Relaxed structures from a DFT study of ring-C6 adsorbed on Si-terminated CoSi2(111)

They can include metastable forms and reference structures, such as a clean host or a free molecule. Learned potentials proposed many of the starting structures, and made any amorphous part.

A slab (C6Co36Si72), relaxed in rev-vdW-DF2 with the first 54 atoms held:
114
Lattice="11.3475 0 0 -5.6737 9.8272 0 0 0 25" pbc="T T F"
Si 0 2.184 6
Si 3.783 2.184 6
Si 7.565 2.184 6
Si -1.891 5.46 6
Si 1.891 5.46 6
Si 5.674 5.46 6
Si -3.782 8.735 6
Si 0 8.735 6
Si 3.783 8.735 6
Co 1.891 1.092 6.772
Co 5.674 1.092 6.772
Co 9.456 1.092 6.772
Co 0 4.368 6.772
Co 3.783 4.368 6.772
Co 7.565 4.368 6.772
Co -1.891 7.643 6.772
Co 1.891 7.643 6.772
Co 5.674 7.643 6.772
Si 0 0 7.544
Si 3.783 0 7.544
Si 7.565 0 7.544
Si -1.891 3.276 7.544
Si 1.891 3.276 7.544
Si 5.674 3.276 7.544
Si -3.783 6.552 7.544
Si 0 6.552 7.544
Si 3.783 6.552 7.544
Si 1.891 1.092 9.088
Si 5.674 1.092 9.088
Si 9.456 1.092 9.088
Si 0 4.368 9.088
Si 3.783 4.368 9.088
Si 7.565 4.368 9.088
Si -1.891 7.643 9.088
Si 1.891 7.643 9.088
Si 5.674 7.643 9.088
Co 0 0 9.861
Co 3.783 0 9.861
Co 7.565 0 9.861
Co -1.891 3.276 9.861
Co 1.891 3.276 9.861
Co 5.674 3.276 9.861
Co -3.783 6.552 9.861
Co 0 6.552 9.861
Co 3.783 6.552 9.861
Si 0 2.184 10.633
Si 3.783 2.184 10.633
Si 7.565 2.184 10.633
Si -1.891 5.46 10.633
Si 1.891 5.46 10.633
Si 5.674 5.46 10.633
Si -3.782 8.735 10.633
Si 0 8.735 10.633
Si 3.783 8.735 10.633
Si 7.577 0.006 12.183
Si 1.916 3.236 12.187
Si 5.696 3.263 12.175
Si 9.457 3.262 12.183
Si -3.763 6.537 12.184
Si -0.008 6.556 12.192
Si 3.829 6.55 12.187
Si -5.661 9.82 12.188
Si -1.869 9.818 12.185
Co 0.005 2.17 12.945
Co 1.91 5.449 12.87
Co -3.762 8.723 12.927
Co 3.797 8.738 12.945
Co 3.817 2.157 12.968
Co 7.571 2.18 12.964
Co -1.895 5.445 12.971
Co 5.714 5.444 12.968
Co 0.011 8.747 12.971
Si 3.794 4.361 13.633
Si 1.899 1.073 13.704
Si 0.013 4.362 13.658
Si -1.884 7.64 13.724
Si 1.903 7.635 13.658
Si 5.695 7.646 13.704
Si 5.693 1.089 13.782
Si 9.46 1.09 13.756
Si 7.577 4.353 13.782
Si 1.88 5.467 15.141
Si 7.54 2.199 15.222
Si -3.777 8.733 15.229
Si 0.002 2.148 15.251
Si 3.791 2.15 15.273
Si -1.926 5.455 15.287
Si 5.707 5.47 15.273
Si -0.013 8.768 15.288
Si 3.814 8.751 15.251
Co 0.055 4.399 15.941
Co 3.715 4.406 15.892
Co 1.891 7.581 15.942
Co 1.897 1.079 16.023
Co -1.893 7.645 16.039
Co 5.688 7.646 16.022
Co 9.428 1.108 16.154
Co 5.676 1.125 16.252
Co 7.538 4.35 16.251
Si 1.883 3.279 16.612
Si 0.001 6.551 16.643
Si 3.775 6.557 16.612
Si -1.661 3.368 16.71
Si 5.463 3.398 16.669
Si -3.784 6.604 16.744
Si 1.927 9.582 16.71
Si -5.652 9.815 16.705
Si -1.937 9.802 16.744
C 8.513 1.637 17.861
C 7.284 0.93 18.103
C 8.51 3.055 18.102
C 6.107 1.672 18.178
C 7.279 3.702 18.177
C 6.022 3.074 18.384

A slab (C6Co36Si72), relaxed in rev-vdW-DF2 with the first 54 atoms held:
114
Lattice="11.3475 0 0 -5.6737 9.8272 0 0 0 25" pbc="T T F"
Si 0 2.184 6
Si 3.783 2.184 6
Si 7.565 2.184 6
Si -1.891 5.46 6
Si 1.891 5.46 6
Si 5.674 5.46 6
Si -3.782 8.735 6
Si 0 8.735 6
Si 3.783 8.735 6
Co 1.891 1.092 6.772
Co 5.674 1.092 6.772
Co 9.456 1.092 6.772
Co 0 4.368 6.772
Co 3.783 4.368 6.772
Co 7.565 4.368 6.772
Co -1.891 7.643 6.772
Co 1.891 7.643 6.772
Co 5.674 7.643 6.772
Si 0 0 7.544
Si 3.783 0 7.544
Si 7.565 0 7.544
Si -1.891 3.276 7.544
Si 1.891 3.276 7.544
Si 5.674 3.276 7.544
Si -3.783 6.552 7.544
Si 0 6.552 7.544
Si 3.783 6.552 7.544
Si 1.891 1.092 9.088
Si 5.674 1.092 9.088
Si 9.456 1.092 9.088
Si 0 4.368 9.088
Si 3.783 4.368 9.088
Si 7.565 4.368 9.088
Si -1.891 7.643 9.088
Si 1.891 7.643 9.088
Si 5.674 7.643 9.088
Co 0 0 9.861
Co 3.783 0 9.861
Co 7.565 0 9.861
Co -1.891 3.276 9.861
Co 1.891 3.276 9.861
Co 5.674 3.276 9.861
Co -3.783 6.552 9.861
Co 0 6.552 9.861
Co 3.783 6.552 9.861
Si 0 2.184 10.633
Si 3.783 2.184 10.633
Si 7.565 2.184 10.633
Si -1.891 5.46 10.633
Si 1.891 5.46 10.633
Si 5.674 5.46 10.633
Si -3.782 8.735 10.633
Si 0 8.735 10.633
Si 3.783 8.735 10.633
Si 7.587 0.005 12.184
Si 1.903 3.233 12.187
Si -1.883 3.259 12.175
Si 5.705 3.264 12.185
Si -3.764 6.536 12.183
Si -0.005 6.546 12.187
Si 3.83 6.557 12.191
Si -5.658 9.813 12.184
Si -1.866 9.818 12.188
Co 1.914 5.446 12.871
Co -3.769 8.721 12.927
Co -0.004 2.153 12.965
Co 3.81 2.166 12.95
Co 7.586 2.179 12.965
Co -1.897 5.442 12.966
Co 5.713 5.448 12.97
Co 0.018 8.735 12.95
Co 3.805 8.746 12.967
Si 0.016 4.358 13.631
Si 1.907 1.07 13.707
Si 3.8 4.361 13.659
Si -1.888 7.642 13.71
Si 1.908 7.632 13.658
Si 5.69 7.638 13.722
Si 5.695 1.086 13.761
Si 9.457 1.086 13.783
Si 7.577 4.352 13.781
Si 1.921 5.46 15.141
Si 7.601 2.196 15.224
Si -3.772 8.727 15.229
Si 0.004 2.146 15.271
Si 3.793 2.139 15.257
Si 5.723 5.448 15.286
Si -1.909 5.468 15.271
Si -0.022 8.742 15.255
Si 3.805 8.764 15.283
Co 0.079 4.402 15.89
Co 3.741 4.388 15.943
Co 1.899 7.575 15.943
Co 1.894 1.073 16.026
Co -1.895 7.64 16.029
Co 5.683 7.64 16.034
Co 5.716 1.098 16.157
Co 7.606 4.351 16.248
Co 9.463 1.12 16.259
Si 1.902 3.274 16.615
Si 0.013 6.549 16.621
Si 3.788 6.545 16.64
Si -1.673 3.396 16.668
Si 5.459 3.359 16.709
Si -3.779 6.601 16.745
Si 1.863 9.574 16.714
Si -5.624 9.797 16.739
Si -1.91 9.809 16.717
C 6.631 1.627 17.862
C 7.871 0.93 18.096
C 6.625 3.043 18.11
C 9.038 1.683 18.179
C 7.853 3.701 18.176
C 9.116 3.084 18.386

A slab (C6Co36Si72), relaxed in rev-vdW-DF2 with the first 54 atoms held:
114
Lattice="11.3475 0 0 -5.6737 9.8272 0 0 0 25" pbc="T T F"
Si 0 2.184 6
Si 3.783 2.184 6
Si 7.565 2.184 6
Si -1.891 5.46 6
Si 1.891 5.46 6
Si 5.674 5.46 6
Si -3.782 8.735 6
Si 0 8.735 6
Si 3.783 8.735 6
Co 1.891 1.092 6.772
Co 5.674 1.092 6.772
Co 9.456 1.092 6.772
Co 0 4.368 6.772
Co 3.783 4.368 6.772
Co 7.565 4.368 6.772
Co -1.891 7.643 6.772
Co 1.891 7.643 6.772
Co 5.674 7.643 6.772
Si 0 0 7.544
Si 3.783 0 7.544
Si 7.565 0 7.544
Si -1.891 3.276 7.544
Si 1.891 3.276 7.544
Si 5.674 3.276 7.544
Si -3.783 6.552 7.544
Si 0 6.552 7.544
Si 3.783 6.552 7.544
Si 1.891 1.092 9.088
Si 5.674 1.092 9.088
Si 9.456 1.092 9.088
Si 0 4.368 9.088
Si 3.783 4.368 9.088
Si 7.565 4.368 9.088
Si -1.891 7.643 9.088
Si 1.891 7.643 9.088
Si 5.674 7.643 9.088
Co 0 0 9.861
Co 3.783 0 9.861
Co 7.565 0 9.861
Co -1.891 3.276 9.861
Co 1.891 3.276 9.861
Co 5.674 3.276 9.861
Co -3.783 6.552 9.861
Co 0 6.552 9.861
Co 3.783 6.552 9.861
Si 0 2.184 10.633
Si 3.783 2.184 10.633
Si 7.565 2.184 10.633
Si -1.891 5.46 10.633
Si 1.891 5.46 10.633
Si 5.674 5.46 10.633
Si -3.782 8.735 10.633
Si 0 8.735 10.633
Si 3.783 8.735 10.633
Si -1.876 3.292 12.188
Si 1.939 3.296 12.189
Si 5.704 3.281 12.177
Si -3.766 6.538 12.186
Si 0.006 6.507 12.184
Si 3.796 6.541 12.188
Si -5.656 9.813 12.185
Si -1.87 9.814 12.175
Si 1.892 9.804 12.179
Co 0.034 2.208 12.894
Co 3.826 2.193 12.937
Co 7.585 2.187 12.926
Co 0.001 8.674 12.925
Co -1.905 5.447 13.007
Co 1.919 5.461 12.994
Co 5.689 5.451 12.952
Co -3.764 8.721 12.966
Co 3.784 8.723 12.957
Si 1.91 1.107 13.628
Si 9.487 1.105 13.627
Si 5.704 1.054 13.654
Si 0.011 4.387 13.718
Si 5.679 7.625 13.708
Si 7.55 4.346 13.779
Si 3.808 4.365 13.76
Si -1.9 7.619 13.762
Si 1.907 7.636 13.765
Si 3.878 2.21 15.221
Si 7.566 2.178 15.223
Si 0.054 2.274 15.179
Si 5.669 5.476 15.25
Si -0.022 8.62 15.174
Si -1.969 5.464 15.341
Si 1.96 5.494 15.323
Si -3.822 8.709 15.259
Si 3.826 8.715 15.251
Co 5.749 0.943 15.926
Co 1.879 1.153 15.887
Co 9.588 1.167 15.887
Co -0.004 4.412 16.031
Co 5.677 7.637 16.046
Co 3.886 4.308 16.136
Co 7.429 4.266 16.152
Co -1.969 7.654 16.192
Co 1.887 7.72 16.201
Si 3.684 0.057 16.417
Si 0.027 0.027 16.61
Si 7.876 0.135 16.626
Si 1.893 3.305 16.649
Si 9.44 3.287 16.668
Si 3.794 6.538 16.741
Si -0.005 6.457 16.834
Si 7.501 6.477 16.766
Si 5.581 2.955 17.123
C 0.861 8.594 17.784
C 6.56 0.215 17.87
C 5.436 1.1 18.019
C -0.317 7.85 18.061
C -1.461 8.703 18.109
C 4.218 0.251 18.171
